Relaxed structures from a DFT study of interstitial H in amorphous In-Ga oxide (In:Ga = 2:1)

They can include metastable forms and reference structures, such as a clean host or a free molecule. Learned potentials proposed many of the starting structures, and made any amorphous part.

A periodic cell (Ga24HIn48O108, charge +1), relaxed in HSE06:
181
Lattice="13.1454 0 0 0 13.1454 0 0 0 13.1454" pbc="T T T"
Ga 3.805 8.025 0.016
In 7.58 0.695 0.128
Ga 4.623 2.626 0.214
Ga 10.669 2.621 0.161
O 11.884 6.111 0.227
O 9.683 8.162 0.451
In 11.898 12.704 0.533
O 4.601 6.462 0.579
O 3.346 11.651 0.598
O 11.317 10.655 0.729
O 9.11 12.586 0.689
O 7.014 5.11 0.823
O 2.304 8.694 0.807
O 7.314 9.878 0.869
O 5.939 12.641 0.862
O 0.458 0.881 1.026
O 8.988 2.088 0.984
O 6.238 2.199 1.038
O 1.42 5.767 0.961
O 3.764 1.042 1.109
In 8.005 6.95 1.093
In 9.245 10.519 1.114
O 3.465 3.706 1.155
In 12.998 4.519 1.415
In 5.468 10.683 1.423
In 10.947 7.037 1.845
O 0.997 10.914 1.763
O 11.399 3.101 1.895
In 2.169 12.982 1.863
In 7.695 3.556 2.001
O 12.83 8.101 2.036
Ga 12.542 9.935 1.966
O 9.296 5.697 2.413
O 4.411 9.274 2.437
O 11.375 0.028 2.577
In 9.247 0.566 2.58
In 5.306 0.875 2.584
In 5.282 5.899 2.554
O 6.816 7.353 2.724
Ga 2.838 3.63 2.849
In 2.394 9.547 2.776
In 12.812 1.655 2.856
O 1.025 3.37 2.953
O 12.156 5.627 3.088
O 9.269 11.399 3.05
O 6.142 4.15 3.251
O 10.008 8.236 3.283
O 7.185 0.729 3.432
O 3.862 12.712 3.503
O 8.934 2.819 3.568
In 10.53 4.149 3.645
O 3.551 5.154 3.568
O 11.912 10.316 3.638
O 6.162 11.029 3.628
O 1.227 0.417 3.684
Ga 0.292 6.879 3.702
O 3.939 2.35 3.771
O 1.877 7.874 3.851
In 5.727 8.795 4.063
Ga 10.902 11.862 4.067
In 8.606 6.954 4.257
O 1.569 10.623 4.499
O 11.971 2.647 4.561
In 8.04 10.892 4.613
O 9.731 0.275 4.702
O 4.808 7.046 4.654
Ga 10.923 9.011 4.699
Ga 4.671 11.543 4.683
O 1.224 5.673 4.861
O 7.653 8.807 4.913
Ga 0.83 12.234 4.933
In 5.159 3.736 4.985
Ga 2.972 6.493 4.97
In 8.057 1.643 5.122
O 12.462 7.828 5.07
In 3.18 1.147 5.309
In 0.387 3.862 5.329
O 9.895 5.33 5.26
O 4.294 9.873 5.255
O 7.245 5.885 5.373
O 10.121 10.618 5.441
O 12.199 12.489 5.399
In 1.078 9.011 5.723
In 11.206 1.163 5.97
O 9.935 7.979 6.032
O 6.88 3.109 6.059
O 1.887 2.765 6.247
O 4.163 5.215 6.242
O 4.473 12.638 6.184
Ga 5.743 6.41 6.298
O 1.804 13.044 6.324
In 11.35 6.484 6.426
O 2.548 7.719 6.442
O 4.487 2.34 6.562
O 9.631 2.486 6.646
O 7.364 10.805 6.556
In 8.29 4.565 6.659
O 12.337 4.738 6.787
O 7.473 0.628 6.907
O 12.668 9.899 6.974
In 8.35 8.989 7.054
O 5.806 8.056 7.161
In 3.963 9.123 7.185
In 11.011 11.153 7.274
O 12.426 1.955 7.421
O 2.162 10.395 7.435
Ga 3.137 12.044 7.501
In 3.184 3.944 7.571
Ga 6.022 2.068 7.703
In 6.345 12.113 7.696
O 6.595 5.457 7.789
O 10.435 13.102 7.842
Ga 8.896 1.345 7.989
In 1.125 1.377 7.983
In 11.262 3.556 8.166
O 9.572 4.862 8.29
O 4.589 11.036 8.274
Ga 0.657 10.014 8.439
O 9.587 10.159 8.392
O 11.303 6.986 8.483
O 7.572 2.563 8.686
O 8.222 7.647 8.679
O 5.518 0.618 8.826
O 2.435 13.123 8.821
O 4.85 3.435 8.933
O 2.195 5.428 8.943
O 2.071 2.888 9.059
Ga 9.593 6.523 9.103
In 6.141 7.721 9.193
O 0.787 8.364 9.225
O 3.95 8.529 9.246
Ga 6.089 4.731 9.35
O 10.03 2.025 9.431
O 12.944 11.231 9.471
O 7.652 12.13 9.505
In 2.498 7.249 9.807
Ga 12.404 7.536 9.841
In 11.209 0.398 9.931
O 12.372 3.986 9.875
Ga 0.997 4.456 9.974
Ga 8.989 10.918 9.956
O 0.016 0.983 10.09
O 6.343 9.555 10.108
O 5.273 6.191 10.246
In 4.429 10.395 10.333
Ga 6.392 0.103 10.36
In 1.325 12.434 10.44
In 3.627 2.853 10.511
In 8.519 2.943 10.612
O 7.253 4.502 10.723
O 10.459 11.815 10.722
O 11.241 8.655 10.754
O 0.097 6.26 10.916
O 9.905 6.402 10.921
O 2.503 10.777 10.93
O 7.459 1.239 11.338
In 12.007 10.464 11.327
O 8.852 9.736 11.43
O 5.302 12.108 11.357
O 1.891 3.753 11.5
In 11.477 5.029 11.563
Ga 9.731 8.08 11.712
O 4.45 1.458 11.831
O 2.03 0.661 11.912
H 2.909 1.079 11.877
O 2.712 7.061 11.873
O 9.9 3.68 12.007
O 4.625 4.059 12.024
In 0.343 1.871 12.08
In 6.143 5.588 12.14
In 6.884 9.289 12.059
O 0.109 11.909 12.216
O 7.399 7.304 12.257
O 0.205 9.181 12.326
O 11.377 1.112 12.405
O 4.832 9.434 12.593
O 12.522 3.526 12.761
In 2.932 5.13 12.85
Ga 4.424 12.912 12.83
In 1.745 10.478 12.86
In 0.573 7.342 13.056

A periodic cell (Ga24HIn48O108, charge -1), relaxed in r2SCAN:
181
Lattice="13.1454 0 0 0 13.1454 0 0 0 13.1454" pbc="T T T"
Ga 3.788 8.038 0
In 7.548 0.731 0.12
Ga 4.73 2.692 0.061
Ga 10.722 2.621 0.164
O 11.887 6.086 0.317
O 4.636 6.507 0.519
O 9.699 8.218 0.472
In 11.934 12.605 0.546
O 3.342 11.693 0.566
O 9.02 12.548 0.739
O 5.863 12.726 0.797
O 7.011 5.138 0.867
O 1.471 5.724 0.931
O 2.293 8.656 0.853
O 7.291 9.848 0.92
O 0.565 0.901 1.009
O 3.719 1.198 0.97
O 9.031 2.096 0.985
O 6.292 2.273 1.026
In 7.991 7.017 1.121
O 11.366 10.601 1.07
O 3.76 3.882 1.234
In 9.27 10.482 1.164
In 13.011 4.52 1.43
In 5.431 10.792 1.385
O 11.411 3.101 1.938
In 10.966 7.069 1.902
O 1.056 10.898 1.889
In 2.232 12.971 1.893
In 7.753 3.568 2.015
O 12.881 8.067 2.182
Ga 12.613 9.911 2.203
In 5.277 5.724 2.396
O 9.293 5.733 2.44
O 4.441 9.274 2.365
In 5.279 0.948 2.49
O 11.422 0.035 2.564
In 9.249 0.551 2.56
Ga 2.876 3.651 2.801
O 6.758 7.259 2.764
In 12.83 1.647 2.865
O 1.07 3.364 2.922
In 2.458 9.546 2.863
O 9.308 11.364 3.098
O 12.172 5.611 3.163
O 6.218 4.128 3.328
O 7.138 0.769 3.406
O 10.04 8.262 3.353
O 3.889 12.666 3.377
O 8.944 2.849 3.599
O 3.607 5.134 3.648
O 6.169 11.034 3.596
O 1.305 0.458 3.749
O 3.914 2.328 3.742
In 10.553 4.155 3.691
Ga 0.291 6.907 3.768
O 1.903 7.89 3.947
O 11.995 10.305 3.88
In 5.723 8.757 3.999
Ga 10.887 11.851 4.144
In 8.618 6.928 4.298
O 9.651 0.305 4.637
O 11.983 2.653 4.58
O 1.592 10.649 4.59
Ga 4.686 11.546 4.642
In 8.03 10.931 4.652
O 4.789 7.098 4.832
Ga 10.884 9.041 4.843
O 1.242 5.678 4.896
O 7.646 8.807 4.862
In 5.075 3.759 4.988
Ga 0.782 12.236 4.953
In 7.975 1.685 5.107
Ga 2.978 6.509 5.061
O 12.461 7.827 5.181
O 4.247 9.865 5.184
In 3.074 1.152 5.284
In 0.374 3.883 5.35
O 9.892 5.32 5.316
O 12.187 12.613 5.325
O 10.079 10.665 5.541
O 7.294 5.95 5.55
In 1.031 9.05 5.819
In 11.102 1.194 5.949
O 6.794 3.16 6.1
O 9.877 7.961 6.088
O 4.36 12.639 6.125
O 1.824 2.735 6.282
O 4.097 5.213 6.315
Ga 5.716 6.393 6.384
O 1.706 13.025 6.412
O 4.413 2.305 6.55
In 11.324 6.478 6.487
O 2.514 7.724 6.543
O 7.14 10.781 6.495
O 9.502 2.554 6.629
In 8.263 4.535 6.781
O 12.316 4.713 6.833
O 7.259 0.676 6.891
In 8.106 8.867 7.019
O 12.559 9.991 7.098
O 5.9 8.096 7.205
In 3.997 9.125 7.154
O 10.114 -0.001 7.452
O 12.33 1.894 7.474
O 2.127 10.38 7.46
In 10.804 11.175 7.536
Ga 3.087 12.026 7.473
In 3.167 3.888 7.634
Ga 5.998 2.091 7.673
In 6.28 12.127 7.726
O 6.437 5.411 7.913
In 1.019 1.3 7.995
Ga 8.862 1.298 7.973
In 11.267 3.533 8.246
O 9.268 10.02 8.323
O 4.544 11.033 8.256
O 9.527 4.771 8.465
Ga 0.633 10.014 8.505
O 11.277 6.921 8.55
O 7.564 2.486 8.713
O 8.183 7.511 8.714
O 2.563 0.047 8.854
O 5.393 0.685 8.953
O 4.794 3.271 8.953
O 2.163 5.334 8.975
O 2.075 2.732 9.091
Ga 9.573 6.473 9.206
O 0.766 8.313 9.186
O 3.967 8.479 9.209
In 6.137 7.624 9.256
O 10.076 1.992 9.421
Ga 5.877 4.643 9.481
O 7.527 12.152 9.489
O 13.106 11.254 9.607
In 2.489 7.198 9.771
O 10.522 11.778 9.828
O 12.449 3.99 9.902
Ga 12.371 7.564 9.886
Ga 8.84 10.89 9.87
Ga 1.127 4.188 9.997
In 3.729 1.7 10.077
O 6.385 9.518 10.087
O 0.081 0.979 10.248
O 5.14 6.174 10.314
In 4.44 10.333 10.339
In 11.183 0.516 10.376
Ga 6.389 0.174 10.488
In 1.445 12.422 10.542
In 8.551 2.986 10.571
O 7.224 4.514 10.715
O 11.202 8.765 10.681
O 2.505 10.651 10.935
O 0.027 6.371 11.044
O 9.943 6.442 11.019
O 7.803 1.099 11.284
In 11.994 10.565 11.346
O 5.234 12.07 11.315
O 8.855 9.844 11.454
O 2.563 0.71 11.641
O 1.816 3.661 11.629
In 11.555 5.021 11.601
O 5.078 1.437 11.74
Ga 9.758 8.162 11.718
O 2.677 7.075 11.858
O 9.943 3.685 11.991
O 4.658 4.087 11.975
In 6.883 9.326 12.078
In 0.709 1.878 12.185
In 6.137 5.604 12.168
H 10.845 11.687 12.18
O 7.415 7.329 12.255
O 0.323 11.958 12.339
O 11.315 1.046 12.448
O 0.127 9.209 12.397
O 4.81 9.44 12.545
Ga 4.225 13.06 12.654
O 12.523 3.421 12.803
In 2.964 5.077 12.756
In 1.751 10.435 12.913
In 0.596 7.328 13.027

A periodic cell (Ga24HIn48O108, charge -1), relaxed in HSE06:
181
Lattice="13.1454 0 0 0 13.1454 0 0 0 13.1454" pbc="T T T"
In 7.521 0.727 0.135
Ga 4.696 2.677 0.063
Ga 10.698 2.617 0.178
O 11.873 6.088 0.315
O 4.62 6.48 0.546
O 9.693 8.214 0.468
In 11.956 12.613 0.545
O 3.332 11.688 0.585
O 2.315 8.65 0.839
O 8.97 12.544 0.758
O 5.851 12.707 0.814
O 7.026 5.118 0.888
O 1.441 5.724 0.89
O 7.302 9.877 0.894
O 0.563 0.915 0.995
O 3.713 1.153 0.987
O 8.999 2.094 1.012
O 6.253 2.257 1.032
In 8.007 6.98 1.128
O 11.348 10.626 1.078
O 3.64 3.803 1.183
In 9.261 10.501 1.185
In 5.431 10.761 1.349
In 12.994 4.528 1.425
O 11.397 3.114 1.939
In 10.969 7.091 1.902
O 1.052 10.882 1.888
In 2.223 12.974 1.885
In 7.687 3.528 2.043
O 12.867 8.081 2.193
Ga 12.597 9.921 2.199
O 4.431 9.341 2.431
O 11.418 0.051 2.544
In 9.244 0.537 2.548
In 5.272 0.92 2.489
In 5.279 5.805 2.453
O 9.309 5.795 2.458
O 6.762 7.31 2.744
Ga 2.856 3.663 2.8
In 2.434 9.527 2.838
In 12.821 1.66 2.855
O 1.048 3.375 2.918
O 9.303 11.375 3.118
O 12.168 5.623 3.153
O 6.169 4.165 3.326
O 7.142 0.836 3.385
O 10.055 8.288 3.362
O 3.881 12.723 3.464
O 8.912 2.927 3.625
O 3.574 5.169 3.598
O 6.188 11.056 3.627
O 1.283 0.446 3.702
O 3.905 2.354 3.747
In 10.548 4.175 3.683
Ga 0.279 6.913 3.775
O 1.893 7.888 3.933
O 11.996 10.327 3.875
In 5.724 8.777 4.026
Ga 10.891 11.87 4.143
In 8.643 6.954 4.303
O 9.67 0.35 4.61
O 11.99 2.668 4.577
O 1.594 10.642 4.583
In 8.04 10.906 4.668
Ga 4.703 11.545 4.663
O 4.801 7.08 4.793
Ga 10.898 9.059 4.847
O 1.233 5.682 4.896
O 7.643 8.804 4.884
Ga 0.792 12.239 4.923
In 5.082 3.739 4.99
Ga 2.974 6.513 5.029
In 7.995 1.69 5.103
O 12.47 7.84 5.196
O 4.293 9.874 5.239
In 3.126 1.129 5.262
O 9.908 5.341 5.308
O 12.202 12.64 5.3
In 0.378 3.889 5.352
O 7.312 5.961 5.535
O 10.092 10.682 5.541
In 1.04 9.06 5.815
In 11.12 1.209 5.943
O 6.81 3.153 6.092
O 9.89 7.974 6.086
O 4.396 12.625 6.163
O 1.84 2.743 6.271
O 4.11 5.195 6.284
Ga 5.728 6.382 6.366
O 1.748 13.034 6.362
O 4.429 2.296 6.543
In 11.325 6.479 6.485
O 2.522 7.737 6.511
O 7.189 10.777 6.526
O 9.516 2.556 6.626
In 8.275 4.541 6.749
O 12.309 4.71 6.825
O 7.262 0.67 6.885
In 8.13 8.867 7.034
O 12.567 10.028 7.1
O 5.876 8.069 7.208
In 3.99 9.117 7.176
O 10.115 0.004 7.412
O 12.345 1.883 7.486
O 2.129 10.383 7.464
In 10.798 11.19 7.535
Ga 3.1 12.02 7.479
In 3.195 3.886 7.628
Ga 6.016 2.076 7.669
In 6.282 12.117 7.721
In 1.063 1.324 7.912
O 6.449 5.38 7.886
Ga 8.879 1.301 7.959
In 11.274 3.531 8.243
O 9.298 10.016 8.332
O 4.548 11.026 8.277
O 9.545 4.789 8.415
O 11.269 6.941 8.535
Ga 0.631 10.02 8.505
O 7.574 2.453 8.721
O 8.171 7.504 8.699
O 2.524 0.041 8.834
O 4.804 3.266 8.948
O 5.392 0.676 8.959
O 2.172 5.325 8.967
O 2.091 2.721 9.07
Ga 9.571 6.474 9.191
In 6.127 7.616 9.247
O 0.759 8.313 9.179
O 3.941 8.465 9.216
O 10.084 1.985 9.424
Ga 5.912 4.628 9.469
O 7.508 12.112 9.495
O 13.123 11.234 9.64
In 2.464 7.189 9.764
O 10.516 11.821 9.809
O 12.452 4.015 9.887
Ga 12.361 7.564 9.874
Ga 8.866 10.896 9.871
Ga 1.132 4.167 9.972
In 3.737 1.688 10.068
O 6.343 9.475 10.122
O 0.064 0.985 10.333
O 5.197 6.154 10.312
In 4.436 10.329 10.347
In 11.181 0.528 10.418
Ga 6.385 0.143 10.486
In 8.548 2.94 10.585
In 1.432 12.438 10.553
O 7.228 4.463 10.727
O 11.228 8.773 10.695
O 0.005 6.383 11.043
O 9.956 6.454 10.999
O 2.522 10.681 10.958
O 7.773 1.077 11.303
O 5.222 12.066 11.325
O 8.845 9.809 11.421
In 12.024 10.557 11.365
O 2.569 0.712 11.63
O 1.808 3.668 11.609
In 11.555 5.01 11.605
O 5.051 1.435 11.749
Ga 9.789 8.166 11.722
O 2.69 7.055 11.839
O 9.948 3.668 11.981
O 4.657 4.091 11.997
In 6.896 9.28 12.083
In 0.734 1.9 12.196
In 6.151 5.561 12.184
H 10.851 11.661 12.157
O 7.391 7.292 12.293
O 0.139 9.206 12.424
O 0.336 11.945 12.361
O 11.231 1.018 12.487
O 4.83 9.419 12.589
Ga 4.213 13.051 12.656
O 12.512 3.41 12.809
In 2.954 5.066 12.754
In 1.762 10.428 12.918
In 0.583 7.318 13.006
Ga 3.792 8.005 13.127

A periodic cell (Ga24HIn48O108, charge -1), relaxed in r2SCAN:
181
Lattice="13.1454 0 0 0 13.1454 0 0 0 13.1454" pbc="T T T"
Ga 4.775 2.781 0.026
In 7.555 0.945 0.103
Ga 10.764 2.609 0.171
H 6.272 7.833 0.203
O 11.847 5.948 0.329
O 9.531 8.02 0.445
O 4.5 6.503 0.507
O 3.345 11.738 0.505
O 11.233 10.742 0.608
In 12.081 12.707 0.62
O 9.016 12.783 0.72
O 2.301 8.699 0.825
O 5.895 12.842 0.753
O 7.102 5.421 0.87
In 9.146 10.732 0.888
O 0.641 0.915 1.023
O 3.742 1.278 0.959
O 9.055 2.259 0.986
O 6.334 2.438 1.016
O 1.468 5.684 0.963
O 7.207 9.975 0.962
O 3.81 3.937 1.278
In 7.679 7.537 1.261
In 13.015 4.475 1.466
In 5.429 11.033 1.638
Ga 12.534 9.78 1.687
O 0.961 10.933 1.763
In 10.79 6.839 1.853
In 2.319 13.012 1.879
O 11.477 3.026 1.964
In 7.916 3.787 2.016
O 12.763 7.935 2.059
In 5.275 5.642 2.275
O 4.424 9.41 2.436
In 5.321 1.125 2.479
O 11.445 0.045 2.577
In 9.242 0.66 2.59
O 9.289 5.423 2.622
In 2.383 9.59 2.798
In 12.893 1.648 2.908
Ga 2.925 3.702 2.854
O 1.125 3.369 2.995
O 6.643 7.194 2.988
O 9.291 11.339 2.951
O 4.058 12.534 3.139
O 12.155 5.538 3.211
O 6.249 4.083 3.257
O 9.866 8.048 3.274
O 7.116 0.723 3.424
O 11.85 10.174 3.413
O 8.991 2.699 3.618
O 3.694 5.181 3.704
Ga 0.269 6.913 3.683
O 6.216 11.043 3.717
O 1.405 0.472 3.754
O 3.953 2.355 3.784
In 10.553 4.07 3.819
O 1.862 7.937 3.917
Ga 10.932 11.763 3.929
In 5.659 8.787 4.107
In 8.511 6.815 4.393
O 1.566 10.666 4.536
O 12.014 2.583 4.625
Ga 10.866 8.941 4.583
In 8.112 10.901 4.605
Ga 4.675 11.611 4.646
O 9.634 0.157 4.664
O 1.254 5.711 4.848
O 7.622 8.79 4.92
Ga 0.824 12.264 4.944
In 5.181 3.87 5.011
In 7.982 1.592 5.138
Ga 2.958 6.532 5.127
O 4.695 7.266 5.113
O 12.424 7.836 5.068
O 12.185 12.481 5.232
In 0.39 3.913 5.308
O 4.263 9.967 5.293
In 3.054 1.28 5.364
O 10.174 10.565 5.366
O 9.807 5.253 5.452
O 7.132 5.798 5.561
In 1.017 9.056 5.766
In 11.107 1.052 5.956
O 9.899 7.974 6.015
O 4.262 12.744 6.042
O 6.82 3.08 6.088
O 1.816 2.791 6.313
O 4.095 5.234 6.362
In 11.322 6.5 6.444
O 1.658 13.064 6.427
Ga 5.705 6.436 6.545
O 4.434 2.373 6.601
O 9.542 2.406 6.632
O 2.415 7.742 6.596
O 7.435 10.835 6.57
O 12.308 4.724 6.779
O 7.298 0.605 6.943
In 8.2 4.469 6.883
O 12.607 9.919 7.046
In 8.224 8.918 7.056
In 4 9.078 7.18
In 10.856 11.054 7.322
O 12.329 1.857 7.432
O 5.958 8.127 7.361
Ga 3.088 12.043 7.438
O 2.115 10.415 7.486
O 10.253 13.017 7.634
Ga 6.014 2.075 7.695
In 3.207 3.91 7.675
In 6.398 12.038 7.824
Ga 8.889 1.207 8.007
In 1.013 1.328 8.005
O 6.434 5.353 7.985
In 11.295 3.502 8.188
O 4.57 11.081 8.193
O 9.54 4.669 8.52
O 11.307 6.928 8.511
O 8.303 7.444 8.55
Ga 0.612 10.031 8.513
O 9.446 10.1 8.51
O 7.604 2.514 8.656
O 2.559 0.045 8.847
O 5.422 0.68 8.949
O 4.793 3.273 9.031
O 2.184 5.367 8.991
O 2.089 2.738 9.092
Ga 9.632 6.402 9.171
O 3.905 8.545 9.228
O 0.679 8.39 9.332
O 10.091 1.964 9.397
In 6.378 7.704 9.417
O 7.678 12.277 9.525
Ga 5.814 4.68 9.587
O 12.922 11.242 9.568
O 12.496 3.986 9.849
In 2.436 7.257 9.763
Ga 12.267 7.572 9.943
Ga 1.165 4.196 9.986
O 6.419 9.719 10.018
In 3.722 1.649 10.051
Ga 8.927 10.984 10.055
O 0.097 1.024 10.22
In 4.383 10.375 10.29
In 11.216 0.576 10.403
O 5.178 6.287 10.353
Ga 6.418 0.222 10.496
In 8.592 3.068 10.492
In 1.341 12.419 10.477
O 7.234 4.545 10.744
O 10.456 11.86 10.722
O 11.075 8.716 10.822
O 10.05 6.338 10.948
O 2.389 10.658 10.874
O 13.133 6.407 11.087
O 7.772 1.228 11.261
O 5.212 12.127 11.263
O 7.614 7.51 11.406
In 11.915 10.485 11.463
O 2.525 0.672 11.622
O 1.878 3.688 11.617
In 11.594 4.961 11.574
O 5.045 1.5 11.734
Ga 9.482 8.009 11.674
O 8.808 9.997 11.701
O 2.571 7.09 11.85
O 10.022 3.606 11.927
O 4.751 4.216 12.007
In 6.772 9.391 12.066
In 0.796 1.909 12.173
In 6.27 5.784 12.157
O 0.184 11.922 12.249
O 4.669 9.42 12.297
O 11.355 1.02 12.493
Ga 4.265 13.106 12.648
O 12.583 3.384 12.803
In 2.99 5.116 12.756
O 13.12 9.243 12.794
In 1.774 10.472 12.877
In 0.545 7.265 13.074
Ga 3.749 8.051 13.053

A periodic cell (Ga24HIn48O108, charge -1), relaxed in HSE06:
181
Lattice="13.1454 0 0 0 13.1454 0 0 0 13.1454" pbc="T T T"
Ga 4.759 2.781 0.038
In 7.531 0.957 0.132
Ga 10.755 2.613 0.175
O 11.841 5.934 0.328
H 6.274 7.926 0.321
O 9.528 7.97 0.448
O 4.516 6.506 0.485
O 3.32 11.762 0.514
O 11.213 10.754 0.615
In 12.094 12.708 0.628
O 7.071 5.381 0.844
O 2.317 8.704 0.809
O 8.984 12.819 0.777
O 5.868 12.867 0.768
O 1.449 5.689 0.928
O 7.2 10.1 0.906
In 9.137 10.781 0.928
O 0.644 0.916 1.019
O 3.731 1.292 0.976
O 9.037 2.292 0.988
O 6.314 2.443 1.03
In 7.701 7.417 1.226
O 3.794 3.946 1.277
In 13.014 4.475 1.454
Ga 12.523 9.778 1.684
In 5.453 11.061 1.671
O 0.955 10.907 1.77
In 10.799 6.838 1.851
In 2.33 13.034 1.886
O 11.478 3.029 1.961
In 7.895 3.788 2.034
O 12.749 7.934 2.062
In 5.256 5.654 2.273
In 5.313 1.131 2.488
O 4.414 9.473 2.482
O 11.448 0.058 2.567
In 9.257 0.713 2.598
O 9.271 5.437 2.592
In 2.371 9.581 2.784
In 12.898 1.657 2.903
Ga 2.921 3.707 2.856
O 1.124 3.371 2.963
O 6.649 7.192 2.969
O 9.287 11.326 2.98
O 12.154 5.541 3.194
O 4.067 12.553 3.154
O 6.231 4.109 3.261
O 9.889 8.03 3.29
O 7.12 0.775 3.413
O 11.841 10.18 3.409
O 8.993 2.727 3.624
O 1.403 0.471 3.741
O 3.684 5.191 3.691
Ga 0.257 6.916 3.687
O 6.229 11.062 3.737
O 3.945 2.364 3.797
In 10.559 4.084 3.794
O 1.848 7.94 3.905
Ga 10.929 11.774 3.924
In 5.655 8.774 4.106
In 8.512 6.827 4.376
O 1.573 10.669 4.541
O 9.656 0.195 4.642
O 12.031 2.602 4.616
Ga 10.874 8.945 4.582
In 8.111 10.86 4.615
Ga 4.669 11.6 4.649
O 1.251 5.707 4.838
O 7.61 8.777 4.928
Ga 0.831 12.271 4.941
In 5.187 3.856 5.012
In 7.991 1.584 5.137
Ga 2.958 6.536 5.109
O 4.702 7.247 5.096
O 12.426 7.839 5.08
O 12.191 12.5 5.209
In 0.391 3.921 5.331
O 4.311 9.961 5.328
In 3.062 1.283 5.376
O 9.823 5.266 5.415
O 10.181 10.568 5.364
O 7.157 5.814 5.55
In 1.019 9.065 5.76
In 11.124 1.065 5.946
O 9.9 7.98 6.02
O 4.238 12.735 6.038
O 6.836 3.07 6.079
O 1.83 2.805 6.314
O 4.112 5.215 6.351
In 11.312 6.5 6.441
O 1.657 13.083 6.422
Ga 5.716 6.424 6.531
O 4.452 2.366 6.596
O 9.547 2.401 6.621
O 2.423 7.759 6.567
O 7.458 10.813 6.586
In 8.222 4.468 6.831
O 12.297 4.731 6.777
O 7.299 0.589 6.939
O 12.623 9.957 7.041
In 8.24 8.904 7.066
In 4 9.077 7.195
In 10.852 11.058 7.305
O 12.341 1.87 7.431
O 5.933 8.093 7.381
Ga 3.095 12.044 7.45
O 2.124 10.422 7.495
O 10.256 13.017 7.591
Ga 6.031 2.054 7.693
In 3.229 3.904 7.675
In 6.42 12.016 7.832
O 6.473 5.315 7.94
Ga 8.909 1.206 7.989
In 1.02 1.332 8.002
In 11.306 3.507 8.195
O 4.583 11.089 8.206
O 9.557 4.686 8.454
O 11.294 6.942 8.5
Ga 0.618 10.033 8.513
O 9.468 10.105 8.5
O 8.294 7.467 8.585
O 7.617 2.469 8.668
O 2.54 0.044 8.849
O 5.429 0.672 8.958
O 4.803 3.264 9.021
O 2.188 5.361 8.984
O 2.104 2.731 9.087
Ga 9.626 6.396 9.156
O 3.869 8.55 9.233
O 0.669 8.378 9.309
O 10.1 1.946 9.401
In 6.37 7.713 9.432
Ga 5.862 4.66 9.536
O 7.668 12.234 9.542
O 12.953 11.223 9.6
O 12.502 4.007 9.841
In 2.415 7.251 9.75
Ga 12.252 7.578 9.934
In 3.736 1.639 10.049
Ga 1.174 4.185 9.975
O 6.398 9.695 10.05
Ga 8.949 10.963 10.056
O 0.084 1.023 10.257
O 5.213 6.252 10.309
In 4.379 10.367 10.307
Ga 6.418 0.188 10.5
In 11.211 0.587 10.454
In 8.581 3.008 10.51
In 1.339 12.424 10.496
O 7.235 4.493 10.737
O 10.469 11.858 10.716
O 11.085 8.715 10.837
O 10.047 6.341 10.93
O 2.4 10.682 10.907
O 13.105 6.422 11.091
O 7.75 1.195 11.291
O 5.195 12.131 11.271
O 7.584 7.478 11.467
In 11.918 10.481 11.469
O 2.519 0.687 11.614
O 1.862 3.701 11.616
In 11.589 4.961 11.572
O 5.022 1.506 11.747
Ga 9.474 8.003 11.679
O 8.814 9.951 11.669
O 2.566 7.071 11.829
O 10.035 3.586 11.899
O 4.729 4.211 12.016
In 6.254 5.736 12.127
In 6.777 9.38 12.092
In 0.814 1.921 12.178
O 4.674 9.389 12.274
O 0.174 11.913 12.262
O 11.307 1.003 12.528
Ga 4.258 13.111 12.657
O 12.577 3.37 12.802
In 2.982 5.116 12.756
O 13.115 9.244 12.813
In 1.769 10.477 12.892
Ga 3.739 8.037 13.019
In 0.526 7.264 13.059
